Relaxed structures: PtRh on amorphous Al2O3

The learned potential PET-MAD made the oxide and the electrode by melting and quenching. DFT then relaxed the atoms toward forces of 0.1 eV/Å.

A periodic stack of oxide and electrode (Al58O87Pt42Rh42), relaxed in r2SCAN:
229
Lattice="10.5 0 0 0 10.5 0 0 0 27.4519" pbc="T T T"
O 7.517 8.169 0.178
Al 9.872 3.086 0.44
O 1.838 5.675 0.501
O 6.901 5.454 0.709
Al 0.198 6.107 0.709
O 1.155 2.952 1.066
O 4.259 1.48 1.174
O 9.048 1.655 1.221
O 4.071 4.368 1.161
O 6.499 2.971 1.342
O 9.812 4.685 1.382
O 2.372 9.337 1.387
Al 4.881 10.176 1.486
O 6.663 10.466 1.46
Al 9.905 0.111 1.6
Al 7.37 1.52 1.763
Al 7.229 8.768 1.846
Al 2.749 5.286 1.913
Al 4.833 2.946 1.953
O 0.213 7.406 1.979
O 5.447 8.396 1.986
O 0.811 0.79 2.321
O 8.938 9.359 2.443
Al 6.931 5.664 2.468
Al 1.754 8.095 2.457
O 3.024 6.915 2.647
O 7.742 7.222 2.744
Al 1.266 2.597 2.814
Al 2.36 0.099 2.909
Al 9.512 4.474 3.12
O 4.135 10.301 3.141
Al 4.655 7.394 3.199
Al 9.391 7.654 3.25
O 2.049 4.371 3.288
O 7.79 4.36 3.292
O 5.412 5.808 3.341
O 7.372 1.62 3.474
O 5.233 3.178 3.649
O 2.48 1.706 3.743
O 10.278 3.025 3.737
O 1.523 9.229 3.831
O 9.828 5.958 3.9
Al 7.006 3.175 4.389
Al 4.778 4.537 4.734
O 4.682 8.265 4.735
Al 4.866 10.04 4.748
O 9.641 0.389 4.902
Al 7.864 0.71 4.915
O 9.852 8.083 4.999
Al 2.241 4.805 5.08
O 3.645 5.899 5.197
Al 0.302 9.558 5.156
O 6.496 10.267 5.201
Al 9.979 2.142 5.316
Al 2.757 1.924 5.475
O 8.215 2.403 5.56
O 3.413 3.537 5.555
O 6.281 4.328 5.621
Al 9.942 6.361 5.618
O 3.654 0.383 5.811
O 1.094 2.287 6.009
O 0.94 5.506 5.974
Al 4.332 7.232 6.132
O 8.556 5.78 6.486
O 1.196 9.943 6.569
Al 6.878 5.381 6.923
O 5.709 6.686 7.016
O 3.23 8.197 7.041
Al 2.867 9.893 7.135
Rh 10.424 2.645 7.797
Pt 1.277 4.911 8.081
Pt 8.739 0.541 8.252
Rh 9.113 4.903 8.329
Pt 0.934 0.383 8.544
Rh 2.586 7.17 8.788
Pt 3.66 0.85 8.985
Pt 6.278 1.463 9.001
Rh 6.604 4.282 9.142
Pt 10.442 6.999 9.057
Pt 5.178 6.701 9.329
Rh 4.404 3.253 9.516
Rh 1.918 2.744 9.605
Rh 7.735 6.749 9.597
Pt 8.758 2.669 9.698
Rh 6.456 9.138 9.888
Pt 9.118 9.058 9.924
Rh 1.251 8.92 10.131
Rh 3.857 9.019 10.071
Rh 2.889 5.204 10.169
Pt 0.27 4.599 10.519
Pt 0.055 0.688 10.971
Pt 7.807 0.602 11.109
Rh 5.205 0.58 11.281
Pt 8.067 4.623 11.253
Rh 2.657 0.601 11.426
Rh 5.187 4.947 11.382
Rh 9.452 6.771 11.494
Pt 5.184 7.794 11.87
Pt 2.541 7.94 12.109
Rh 1.325 2.75 12.186
Rh 3.938 2.794 12.155
Pt 7.805 8.689 12.284
Pt 9.162 2.506 12.482
Pt 6.484 2.784 12.484
Pt 0.024 8.774 12.628
Pt 2.601 5.121 12.658
Pt 6.853 6.177 12.934
Pt 10.408 4.839 13.145
Rh 4.276 9.843 13.313
Pt 6.649 0.42 13.589
Pt 0.196 0.672 13.679
Rh 2.762 1.373 13.944
Pt 4.992 4.735 14.096
Rh 1.123 6.877 14.115
Rh 8.073 4.255 14.223
Rh 8.929 7.034 14.169
Rh 3.863 7.107 14.227
Pt 6.242 8.364 14.415
Rh 1.977 9.333 14.412
Rh 8.801 9.584 14.68
Rh 5.168 2.252 14.785
Pt 0.74 2.974 14.963
Pt 8.766 1.788 15.071
Pt 2.602 4.974 15.358
Rh 6.846 5.939 15.744
Pt 10.01 5.275 15.837
Pt 3.967 0.006 15.851
Rh 1.278 0.571 16.157
Pt 6.745 0.506 16.257
Rh 3.124 2.553 16.322
Rh 9.969 8.001 16.323
Rh 7.139 3.339 16.379
Pt 2.08 7.616 16.421
Rh 4.627 8.079 16.395
Rh 4.798 4.441 16.817
Pt 7.309 8.434 16.85
Pt 9.361 0.056 17.095
Rh 1.208 3.945 17.405
Rh 8.343 6.207 17.817
Pt 5.245 2.039 17.921
Rh 0.457 6.285 18.101
Rh 1.024 9.379 18.078
Pt 3.067 5.743 18.23
Pt 5.65 6.62 18.182
Rh 2.977 0.473 18.288
Pt 9.316 3.875 18.332
Pt 5.374 9.857 18.285
Pt 0.519 1.66 18.396
Rh 7.849 1.747 18.365
Rh 3.269 8.309 18.564
Pt 6.705 4.252 18.717
Rh 3.001 3.002 18.824
Rh 9.399 8.261 18.805
O 3.68 8.233 20.498
Al 2.667 5.45 20.585
O 2.531 3.669 20.668
Al 8.71 4.089 20.795
O 6.974 4.702 20.817
Al 5.241 8.983 20.847
O 9.376 8.103 20.968
O 6.832 9.891 20.954
O 6.272 7.435 21.089
O 8.109 2.315 21.212
O 1.597 6.699 21.343
O 10.35 3.39 21.415
Al 7.736 8.419 21.448
Al 5.819 5.778 21.562
O 0.585 1.097 21.716
Al 7.081 0.965 21.763
Al 1.547 2.769 21.792
O 4.017 5.672 21.805
Al 10.412 6.978 21.878
O 9.416 5.502 21.977
Al 3.012 7.92 22.081
Al 9.546 1.798 22.172
O 4.563 9.182 22.525
O 5.619 1.344 22.563
O 1.858 9.13 22.637
O 8.551 0.361 22.716
O 2.631 1.664 22.822
Al 1.497 0.291 22.942
O 1.671 4.288 23.04
Al 10.379 4.395 23.074
O 7.666 8.289 23.211
Al 4.244 1.923 23.417
O 6.209 5.682 23.351
Al 3.183 5.11 23.525
O 9.928 2.71 23.673
O 4.468 3.663 23.668
O 2.893 7.099 23.695
O 0.084 7.286 23.711
Al 6.597 7.232 24.129
Al 5.113 9.806 24.087
Al 1.408 8.406 24.237
Al 8.363 9.802 24.15
Al 6.042 4.168 24.327
O 7.393 3.006 24.445
O 0.729 10.232 24.483
O 6.712 10.319 24.61
O 9.685 4.973 24.682
O 4.264 0.756 24.819
O 5.195 8.101 24.788
Al 9.383 6.713 25.049
Al 9.168 3.293 25.145
O 9.102 8.625 25.241
Al 7.178 1.391 25.255
O 3.287 5.405 25.303
O 8.848 0.815 25.385
Al 3.733 7.174 25.432
O 7.505 6.575 25.487
O 2.38 8.389 25.832
Al 0.043 0.543 25.951
O 5.721 4.405 26.064
O 0.171 2.472 26.28
O 3.415 2.888 26.496
Al 4.491 1.333 26.649
O 6.18 1.871 26.568
O 1.784 0.619 26.736
Al 4.056 4.724 26.746
O 8.507 3.533 26.8
O 9.94 6.908 26.809
O 4.718 6.637 26.899
Al 1.844 2.359 27.013
Al 6.509 6.761 27.015
Al 9.11 8.5 26.956
Al 2.638 9.619 27.104
O 4.343 10.046 27.184
Al 6.839 3.774 27.275
O 10.055 9.921 27.41

A periodic stack of oxide and electrode (Al58O87Pt42Rh42), relaxed in r2SCAN:
229
Lattice="10.5 0 0 0 10.5 0 0 0 27.5453" pbc="T T T"
O 6.247 3.078 0.095
O 9.036 4.083 0.134
Al 2.904 5.338 0.186
O 6.466 5.568 0.316
Al 0.334 10.48 0.343
Al 5.793 1.376 0.384
O 4.016 0.909 0.533
O 2.906 3.653 0.562
O 1.741 9.342 0.746
Al 3.568 9.661 0.695
Al 2.695 2.046 0.907
O 1.044 5.596 0.881
Al 7.456 4.256 1.039
Al 1.161 7.42 0.976
Al 5.676 7.086 1.083
O 9.802 7.763 1.216
Al 10.146 4.742 1.365
O 4.094 6.139 1.48
O 4.957 8.906 1.524
O 10.175 0.625 1.846
O 6.233 0.921 2.027
O 8.741 5.585 2.149
O 8.06 9.231 2.453
O 2.262 1.779 2.63
O 0.205 3.602 2.575
O 6.618 7.139 2.552
O 1.914 7.332 2.627
Al 8.463 7.444 2.607
Al 6.302 9.677 2.574
O 7.355 3.581 2.652
Al 0.49 1.887 2.834
Al 3.263 6.104 3.078
Al 9.212 10.396 3.279
Al 6.595 2.161 3.421
O 2.649 4.518 3.613
Al 8.059 4.963 3.762
O 7.817 0.875 3.94
O 4.858 2.424 3.974
Al 1.018 7.869 4.039
Al 3.038 2.699 4.068
O 10.316 1.085 4.22
Al 0.807 4.471 4.2
O 10.148 9.004 4.177
O 5.83 9.097 4.162
O 8.405 6.84 4.313
Al 6.04 7.159 4.303
O 4.193 6.882 4.436
O 6.403 5.357 4.519
O 9.489 4.368 4.673
O 0.875 6.241 4.774
O 1.395 2.941 5.013
O 2.189 8.772 4.978
O 7.08 2.849 5.225
O 3.342 1.274 5.52
Al 7.917 1.295 5.692
Al 0.38 1.679 5.775
Al 4.99 1.999 5.803
Al 3.351 7.658 5.829
Al 5.857 9.407 5.912
Al 2.689 10.211 5.941
Al 6.36 4.332 5.964
Al 10.083 9.371 6.029
Al 8.216 6.921 6.11
O 6.631 7.758 6.072
O 6.151 0.648 6.191
O 8.621 10.245 6.316
O 0.957 0.072 6.4
Al 9.282 4.098 6.435
O 4.143 9.174 6.413
O 9.364 2.308 6.471
O 4.981 3.539 6.61
Al 0.748 6.389 6.646
O 9.851 7.655 6.583
O 7.848 5.186 6.667
O 2.352 6.896 6.974
O 0.108 4.892 7.162
Rh 7.892 0.694 8.259
Pt 1.356 2.028 9.886
Pt 3.981 2.017 9.898
Pt 9.23 2.058 9.932
Pt 6.564 4.626 9.9
Pt 1.322 4.669 9.923
Pt 3.944 4.657 9.92
Pt 1.308 7.29 9.947
Pt 6.554 7.259 9.929
Pt 1.312 9.896 9.933
Pt 3.936 9.889 9.92
Rh 6.573 2.001 9.953
Rh 9.187 4.679 9.954
Pt 3.931 7.276 9.951
Pt 9.184 7.297 9.969
Pt 6.545 9.86 9.967
Rh 9.207 9.885 10.036
Pt 2.65 0.711 11.982
Rh 5.258 0.697 11.98
Rh 7.866 0.708 11.991
Pt 10.491 0.708 11.992
Pt 5.236 3.33 11.986
Pt 7.865 3.328 11.973
Rh 2.632 3.354 11.971
Pt 10.498 3.354 11.96
Rh 0.017 5.975 11.954
Rh 2.622 5.959 11.98
Rh 5.218 5.963 11.996
Pt 7.87 5.955 11.958
Rh 0.007 8.584 11.986
Rh 2.63 8.566 12.019
Rh 5.245 8.597 11.982
Rh 7.879 8.601 11.99
Pt 1.309 2.027 14.021
Rh 3.929 2.017 13.972
Pt 6.562 2.013 14.001
Rh 9.169 2.015 14.044
Pt 1.317 4.686 14.012
Rh 3.9 4.678 14.006
Rh 6.53 4.661 14.024
Pt 9.167 4.655 14.036
Rh 1.325 7.257 13.984
Rh 3.902 7.268 13.96
Pt 6.536 7.27 13.975
Pt 9.207 7.279 14.006
Pt 1.317 9.862 14.025
Rh 3.951 9.863 13.982
Pt 6.542 9.885 14.02
Pt 9.177 9.903 14.056
Rh 2.628 3.378 16.01
Pt 5.216 3.361 15.973
Rh 7.84 3.353 16.043
Pt 10.464 3.36 16.047
Rh 7.846 5.921 16.029
Rh 10.497 5.944 16.049
Pt 5.207 5.97 16.018
Pt 2.627 0.722 16.056
Pt 5.241 0.707 16.095
Pt 7.872 0.734 16.139
Rh 10.486 0.734 16.128
Rh 2.607 5.918 16.075
Pt 2.641 8.525 16.062
Pt 7.842 8.531 16.142
Pt 0.004 8.568 16.148
Rh 5.236 8.569 16.1
Pt 1.266 2.284 18.026
Rh 3.929 2.284 18.001
Rh 1.263 7.036 18.02
Rh 9.191 7.032 18.014
Rh 1.31 9.911 18.03
Rh 6.593 2.265 18.055
Rh 9.157 2.267 18.09
Rh 6.53 9.825 18.107
Rh 3.928 9.912 18.075
Rh 9.184 9.881 18.071
Pt 3.876 7.082 18.158
Pt 6.585 7.063 18.189
Rh 7.912 4.624 18.317
Rh 10.405 4.722 18.435
Pt 5.282 4.582 18.454
Pt 2.565 4.654 18.497
Rh 5.197 0.891 19.715
Rh 7.835 0.766 19.795
Rh 2.636 0.927 19.751
Al 10.408 10.388 20.18
O 3.673 7.748 20.285
O 6.672 6.675 20.449
O 2.202 4.468 20.629
O 0.835 1.259 20.743
O 0.624 8.829 20.749
Al 6.107 4.161 20.777
Al 0.711 5.469 21.006
O 5.89 2.393 21.064
Al 5.037 6.94 21.067
Al 2.232 8.27 21.149
O 9.687 6.552 21.264
O 9.114 10.127 21.435
O 4.729 5.152 21.454
Al 7.952 6.33 21.588
Al 9.669 8.372 21.824
O 1.774 6.721 21.917
Al 0.612 2.425 22.038
Al 3.356 4.033 21.973
O 7.333 4.729 22.16
O 6.792 0.067 22.266
O 0.225 4.221 22.331
O 5.333 8.164 22.325
O 2.329 2.548 22.442
O 8.056 7.811 22.593
O 2.586 9.278 22.629
Al 5.779 1.529 22.657
Al 8.43 0.771 22.923
O 9.911 1.691 23.028
O 4.602 2.961 23.177
Al 6.888 9.014 23.173
O 4.441 0.417 23.388
O 10.455 8.7 23.392
Al 4.273 9.051 23.419
O 7.257 2.172 23.481
Al 2.304 6.435 23.548
O 3.079 4.909 23.574
Al 3.262 1.691 23.673
Al 7.319 3.888 23.765
Al 1.317 9.747 23.814
Al 0.002 4.571 24.039
O 8.183 10.112 24.335
O 1.765 0.817 24.433
O 0.726 6.175 24.374
O 3.374 7.603 24.354
O 8.817 4.366 24.632
O 5.769 8.927 24.591
Al 4.18 4.05 24.674
Al 10.43 7.707 24.87
O 6.024 4.272 24.973
O 3.252 2.606 25.27
O 0.542 3.492 25.412
O 1.286 8.828 25.408
Al 1.614 2.1 25.689
Al 8.243 0.318 25.937
Al 2.803 8.099 25.927
O 9.24 7.296 25.983
Al 9.354 3.416 26.071
O 8.922 1.821 26.17
O 4.057 5.054 26.283
Al 5.846 9.173 26.293
O 4.076 9.099 26.62
O 6.544 0.276 26.707
Al 5.673 4.52 26.698
O 9.36 9.851 27.031
O 2.369 7.022 27.177
O 1.36 1.389 27.323
Al 8.719 8.189 27.333
O 6.855 8.128 27.372

A periodic stack of oxide and electrode (Al58O87Pt42Rh42), relaxed in r2SCAN:
229
Lattice="10.5 0 0 0 10.5 0 0 0 27.6561" pbc="T T T"
O 4.89 2.356 0.122
O 4.251 5.229 0.233
O 10.471 7.22 0.159
O 7.117 4.16 0.351
O 6.148 10.191 0.528
Al 6.052 8.48 0.555
O 0.749 1.513 0.681
Al 5.451 4 0.655
Al 0.909 3.291 0.852
O 7.752 7.9 0.859
Al 2.687 5.205 1.082
Al 5.743 1.182 1.197
O 0.506 9.466 1.203
Al 8.187 3.457 1.512
O 4.659 8.029 1.459
O 7.444 1.768 1.617
O 9.953 3.821 1.704
O 2.501 3.55 1.776
Al 0.547 7.712 1.889
O 1.977 6.519 1.962
Al 0.854 0.422 2.152
O 5.19 3.976 2.489
O 4.638 1.335 2.639
O 9.554 6.762 2.601
Al 8.125 0.505 2.67
Al 7.958 7.544 2.683
O 9.833 0.82 2.944
Al 3.749 2.915 2.885
O 6.408 6.657 2.904
O 7.985 4.383 3.011
Al 4.86 7.574 3.088
O 7.791 9.306 3.087
O 2.188 0.406 3.202
Al 9.702 5.06 3.292
Al 6.385 4.971 3.444
Al 3.801 0.132 3.73
O 1.162 8.079 3.657
O 3.92 6.271 3.846
Al 2.109 6.491 3.803
O 0.866 5.205 3.999
O 4.623 9.059 4.097
O 7.733 1.147 4.255
O 3.117 3.162 4.505
Al 9.541 1.139 4.769
O 7.961 7.454 4.804
O 0.081 2.538 4.892
Al 8.007 9.165 4.906
O 9.621 9.858 5.132
O 6.485 5.019 5.188
O 9.277 5.124 5.199
Al 0.561 8.797 5.155
O 4.044 0.763 5.353
Al 1.59 3.083 5.567
Al 4.029 6.026 5.737
O 2.293 6.297 5.677
Al 0.56 5.764 5.803
Al 7.113 1.206 5.927
Al 7.845 6.053 5.884
Al 5.138 9.029 5.903
O 6.735 9.915 5.908
Al 4.111 2.527 5.952
O 5.133 7.306 6.129
O 5.902 2.431 6.231
O 0.01 7.43 6.158
O 1.614 9.704 6.188
Al 9.454 3.499 6.252
O 8.747 1.805 6.351
O 4.341 4.387 6.476
O 2.503 2.076 6.727
O 0.64 4.186 6.656
Al 2.848 0.269 6.82
Al 6.21 4.139 6.785
O 8.023 4.215 7.12
O 4.187 9.653 7.229
Rh 0.608 8.511 7.858
Pt 6.7 6.508 8.161
Pt 8.535 8.26 8.746
Pt 4.775 4.507 8.887
Rh 4.782 9.766 9.131
Pt 9.916 10.442 9.084
Rh 8.192 4.768 9.207
Pt 10.355 6.387 9.163
Pt 4.187 1.764 9.257
Pt 7.303 0.154 9.405
Pt 4.486 7.096 9.397
Pt 2.055 10.355 9.38
Pt 8.989 2.331 9.698
Rh 1.743 2.574 9.804
Rh 2.14 5.041 9.785
Pt 1.986 7.701 9.841
Rh 6.422 2.818 10.172
Pt 6.554 8.269 10.644
Rh 10.367 4.278 10.665
Rh 6.049 5.476 11.085
Pt 8.566 6.484 11.217
Pt 5.5 0.493 11.339
Pt 0.233 1.091 11.303
Pt 3.986 3.572 11.291
Rh 3.793 8.918 11.347
Pt 9.052 9.117 11.345
Pt 2.828 1.009 11.673
Pt 3.366 6.223 11.749
Rh 8.095 3.942 11.83
Rh 8.099 1.169 11.924
Rh 1.186 9.233 12.022
Pt 0.654 6.669 12.077
Pt 1.699 4.249 12.596
Pt 5.983 2.571 12.916
Rh 5.364 7.454 12.923
Pt 6.851 9.544 13.125
Pt 10.046 2.634 13.197
Rh 7.323 5.899 13.439
Rh 9.816 10.384 13.532
Rh 4.793 4.865 13.602
Rh 2.948 8.088 13.565
Rh 9.015 7.824 13.671
Pt 4.314 10.367 13.703
Pt 3.414 2.52 13.78
Pt 9.927 5.258 13.962
Rh 1.753 0.441 14.256
Pt 7.854 3.52 14.5
Pt 7.662 0.903 14.729
Rh 1.865 6.007 14.729
Pt 0.771 8.457 14.834
Rh 1.216 3.384 15.042
Pt 4.401 6.823 15.325
Rh 6.805 7.975 15.304
Pt 5.61 2.628 15.601
Rh 10.027 1.409 15.664
Rh 6.391 5.243 15.783
Rh 3.178 9.256 15.888
Rh 9.058 9.393 15.899
Pt 5.569 10.443 16.042
Pt 3.482 4.274 16.06
Pt 8.83 6.387 16.057
Rh 3.213 1.55 16.195
Rh 9.332 3.73 16.489
Rh 0.666 5.314 17.039
Pt 1.106 10.3 17.038
Rh 2.604 6.946 17.197
Rh 0.157 7.774 17.315
Pt 5.01 8.2 17.53
Rh 7.131 1.683 17.604
Pt 1.031 2.599 17.557
Rh 7.264 9.412 17.767
Pt 4.919 5.604 18
Rh 7.232 6.884 18.033
Pt 9.258 0.378 18.094
Rh 4.766 2.833 18.094
Pt 7.15 4.273 18.282
Pt 2.643 4.492 18.538
Rh 5.159 0.222 18.581
Rh 2.836 1.156 18.673
Rh 2.817 9.059 18.697
Rh 9.227 2.842 18.773
Rh 9.356 5.754 18.831
Rh 9.198 8.411 19.162
Rh 0.748 10.462 19.547
O 3.512 7.974 20.479
Al 7.577 4.001 20.652
O 5.455 10.477 20.664
O 9.063 3.095 20.831
O 2.272 5.016 20.764
Al 2.514 6.691 21.133
O 0.91 7.454 21.343
Al 4.301 9.313 21.317
Al 9.232 6.622 21.396
O 1.068 2.348 21.513
O 6.373 2.849 21.538
O 8.664 8.289 21.517
O 0.04 0.02 21.624
Al 6.488 1.028 21.608
O 7.74 5.514 21.618
Al 1.279 9.185 21.662
O 2.789 10.208 21.728
O 8.191 0.749 21.773
Al 9.827 1.837 21.775
O 3.486 2.642 21.938
Al 2.021 3.762 21.909
Al 2.323 1.296 22.247
Al 8.998 9.784 22.276
Al 4.943 3.482 22.365
O 5.133 5.184 22.45
O 4.824 8.68 22.872
O 2.735 6.729 22.953
Al 6.749 5.519 23.091
O 9.927 6.227 23.05
O 5.801 0.693 23.218
Al 0.998 7.087 23.445
O 1.055 8.865 23.422
O 9.819 2.383 23.469
O 1.945 3.88 23.718
Al 4.288 7.104 23.794
O 1.684 1.072 23.868
O 9.309 10.015 24.02
O 6.15 6.843 24.07
O 4.947 3.221 24.189
O 7.884 4.644 24.207
Al 5.164 9.76 24.322
Al 0.594 10.252 24.506
Al 5.867 1.783 24.6
Al 8.697 3.093 24.608
Al 0.83 2.56 24.701
Al 9.509 5.644 24.746
Al 3.38 4.005 24.818
O 7.585 1.74 25.142
O 3.935 5.689 25.148
O 0.657 6.444 25.126
O 6.841 9.38 25.073
O 3.988 8.551 25.15
O 10.039 3.963 25.394
Al 6.912 7.622 25.396
Al 8.272 10.486 25.372
O 4.793 0.723 25.452
O 0.044 1.173 25.736
O 8.538 7.04 25.767
O 2.719 2.773 25.927
O 1.119 9.397 26.003
Al 2.79 9.035 26.428
Al 3.697 1.458 26.649
Al 4.257 6.55 26.672
Al 1.126 6.411 26.788
O 5.803 7.405 26.76
O 9.083 9.774 26.827
O 2.675 7.304 27.016
Al 0.316 0.053 27.186
O 3.032 0.016 27.313
Al 9.013 8.005 27.266
O 1.415 4.807 27.548

A periodic stack of oxide and electrode (Al58O87Pt42Rh42), relaxed in r2SCAN:
229
Lattice="10.5 0 0 0 10.5 0 0 0 28.163" pbc="T T T"
O 8.074 10.258 0.059
O 4.865 3.311 0.35
O 5.875 8.046 0.421
O 5.121 0.385 0.508
Al 9.589 5.856 0.545
Al 4.03 1.808 0.575
Al 9.865 10.137 0.737
O 9.012 4.117 0.807
Al 2.5 5.992 0.783
Al 4.366 9.069 0.753
Al 6.499 3.784 0.91
O 1.304 9.819 0.907
Al 6.829 0.547 0.998
O 10.267 1.385 0.995
O 7.323 2.234 1.048
O 0.746 5.719 1.211
O 8.422 6.894 1.151
O 3.171 7.55 1.255
Al 1.57 1.014 1.424
Al 6.839 7.018 1.724
Al 9.249 2.642 1.871
O 6.03 5.315 1.854
O 3.15 1.847 2.134
O 2.868 5.04 2.322
O 9.496 9.504 2.301
O 4.118 9.455 2.505
O 6.839 10.248 2.59
O 0.384 3.159 2.772
Al 1.111 4.78 2.774
Al 4.559 5.244 2.954
Al 3.315 7.956 2.984
O 1.161 0.474 3.206
O 8.36 2.429 3.35
O 7.111 7.749 3.346
Al 0.428 9.332 3.362
Al 8.153 9.304 3.485
O 4.528 6.85 3.622
Al 5.345 10.056 3.63
Al 3.869 2.392 3.704
O 1.698 8.067 3.716
O 5.269 1.304 3.922
O 4.776 3.887 4.015
Al 0.885 1.988 4.079
Al 7.083 1.72 4.265
O 0.568 5.477 4.277
O 9.637 8.771 4.507
O 2.384 2.821 4.601
Al 6.045 7.414 4.837
O 7.886 0.187 4.857
O 5.347 9.004 4.958
Al 1.411 7.096 5.29
O 0.052 1.419 5.465
O 6.745 2.794 5.619
O 5.915 5.785 5.649
Al 5.437 4.058 5.889
Al 10.252 5.098 5.867
Al 9.152 0.504 6.034
Al 2.494 4.075 6.037
O 2.491 5.854 5.973
O 7.575 7.503 6.108
Al 9.197 8.086 6.079
O 10.367 6.808 6.245
O 8.631 4.782 6.4
O 1.841 8.46 6.401
O 0.781 3.777 6.554
O 3.982 3.535 6.68
Al 7.845 3.269 6.937
O 9.673 9.56 6.943
Al 7.169 5.964 6.999
O 8.935 1.91 7.163
Al 0.283 2.185 7.274
O 6.522 4.289 7.537
Al 0.916 9.462 7.508
O 1.231 0.707 7.583
Rh 2.524 7.013 7.859
Pt 3.901 2.99 9.352
Pt 4.009 5.619 9.422
Pt 6.61 6.907 9.401
Pt 4.041 0.372 9.468
Pt 4.081 8.246 9.475
Rh 6.459 4.241 9.596
Pt 1.094 8.258 9.644
Rh 6.494 9.55 9.613
Pt 1.212 0.44 9.7
Rh 6.485 1.613 9.673
Pt 1.145 5.634 9.666
Rh 1.181 3.011 9.757
Pt 8.956 0.394 10.023
Pt 8.963 3.026 9.972
Pt 9.006 5.653 9.954
Pt 8.973 8.248 10.001
Rh 2.841 1.705 11.514
Pt 2.776 4.32 11.523
Pt 2.673 6.917 11.557
Pt 2.792 9.542 11.576
Pt 5.397 0.333 11.74
Pt 5.385 2.98 11.67
Pt 5.467 5.625 11.663
Rh 5.45 8.247 11.711
Rh 0.125 1.683 11.797
Rh 0.06 4.388 11.757
Rh 0.08 9.509 11.804
Pt 7.846 1.693 12.11
Rh 7.873 4.345 12.052
Rh 7.889 6.933 12.076
Pt 7.857 9.521 12.112
Pt 1.689 0.341 13.677
Rh 4.278 1.659 13.719
Pt 1.648 3.012 13.652
Rh 1.615 5.64 13.678
Pt 4.23 6.956 13.691
Rh 1.617 8.216 13.669
Pt 4.245 4.304 13.752
Pt 9.465 5.651 13.789
Rh 9.462 8.248 13.847
Rh 4.226 9.564 13.807
Rh 9.444 0.331 13.872
Pt 9.409 2.995 13.876
Rh 6.667 0.328 14.106
Rh 6.673 2.974 14.092
Pt 6.712 5.587 14.071
Rh 6.695 8.226 14.075
Rh 0.281 6.946 15.708
Rh 0.386 9.546 15.687
Rh 0.262 1.664 15.752
Pt 2.791 1.654 15.773
Rh 0.247 4.324 15.778
Rh 2.8 4.293 15.839
Pt 2.822 6.97 15.827
Pt 8.144 1.632 15.978
Rh 8.132 4.277 16.023
Pt 8.17 6.911 15.977
Rh 8.223 9.52 15.976
Pt 5.465 1.636 16.113
Rh 5.471 4.241 16.141
Pt 5.479 6.876 16.122
Pt 5.498 9.487 16.118
Pt 3.746 0.198 17.659
Rh 9.664 0.312 17.817
Rh 3.722 2.918 17.833
Pt 9.637 2.924 17.894
Rh 9.599 5.526 17.896
Rh 3.809 8.133 17.936
Pt 9.65 8.208 17.932
Rh 7.076 0.302 18.044
Pt 3.77 5.54 17.973
Rh 6.904 5.523 18.018
Rh 1.44 1.601 18.142
Rh 6.979 2.931 18.051
Rh 1.432 4.202 18.093
Rh 7.034 8.19 18.055
Pt 1.44 6.838 18.156
Pt 1.467 9.479 18.167
Pt 5.272 1.594 19.523
Rh 5.282 4.169 19.544
Rh 5.368 6.852 19.618
Pt 5.306 9.494 19.552
O 9.269 5.825 19.906
Rh 2.909 0.539 20.047
Al 10.113 7.351 20.507
Al 10.209 4.617 20.797
O 3.722 4.091 21.137
O 0.522 8.793 21.116
O 0.64 3.116 21.202
O 0.774 5.98 21.292
O 8.73 8.011 21.503
O 9.166 0.792 21.6
O 6.59 6.16 21.732
Al 2.445 3.031 21.828
O 2.535 1.254 21.931
O 8.872 3.978 21.922
Al 5.023 5.115 21.881
Al 9.737 2.32 22.071
Al 9.359 9.65 22.115
Al 2.076 5.863 22.471
O 3.835 6.35 22.481
Al 1.507 8.946 22.528
Al 7.386 7.626 22.646
Al 7.568 4.932 22.661
O 3.201 9.421 22.822
O 6.048 4.054 23.02
O 1.96 4.215 23.142
Al 3.672 0.745 23.249
O 5.759 8.27 23.233
Al 4.041 7.909 23.334
O 1.66 7.347 23.403
O 7.973 9.325 23.389
O 0.271 9.883 23.365
O 5.448 0.667 23.492
O 3.822 2.594 23.525
O 8.023 6.258 23.84
O 9.886 2.356 23.871
Al 6.391 9.777 23.997
Al 5.56 2.656 24.143
Al 3.029 3.831 24.637
O 10.446 5.337 24.813
O 7.068 2.192 24.896
Al 0.148 3.587 24.945
Al 10.437 9.622 25.02
Al 8.678 1.746 25.097
O 2.643 5.557 25.1
Al 1.147 6.679 25.056
O 10.226 7.863 25.142
O 3.686 8.033 25.079
O 3.414 0.553 25.153
Al 8.999 6.568 25.359
O 1.695 2.836 25.471
O 9.002 0.037 25.596
O 4.615 3.644 25.558
O 5.842 9.378 25.809
Al 4.065 9.578 25.837
O 1.196 10.241 26.113
Al 2.139 1.261 26.183
O 9.405 2.987 26.199
Al 3.441 6.618 26.262
O 7.843 7.797 26.27
O 5.246 6.362 26.392
O 1.771 7.305 26.763
Al 6.175 7.781 26.761
Al 8.553 9.3 26.843
Al 5.005 4.559 27.02
O 9.228 5.67 26.96
Al 8.52 4.074 27.222
O 6.805 4.362 27.407
O 3.409 9.254 27.429
Al 1.482 8.979 27.466
O 3.434 5.363 27.637
O 10.101 8.928 27.587
O 2.494 1.512 27.907
